Relaxed structures from a DFT study of gaseous MnOCl; name: chlorooxomanganese

They can include metastable forms and fragments. An ion may have rearranged or come apart. Learned potentials proposed many of the starting structures.

The neutral form of MnOCl (1 Cl, 1 Mn and 1 O atoms, quintet), relaxed in ωB97X-D3(BJ):
3
pbc="F F F"
Mn 0.127 -0.012 0.047
O 1.79 -0.164 0.657
Cl -1.917 0.175 -0.703

The cation of MnOCl (1 Cl, 1 Mn and 1 O atoms, charge +1, sextet), relaxed in ωB97X-D3(BJ):
3
pbc="F F F"
Mn 0.612 -0.689 -0.932
O 0.507 0.216 0.668
Cl -1.119 0.473 0.264

The anion of MnOCl (1 Cl, 1 Mn and 1 O atoms, charge -1, sextet), relaxed in ωB97X-D3(BJ):
3
pbc="F F F"
Mn 0.046 0.172 -0.108
O 0.413 1.577 -0.988
Cl -0.459 -1.749 1.096
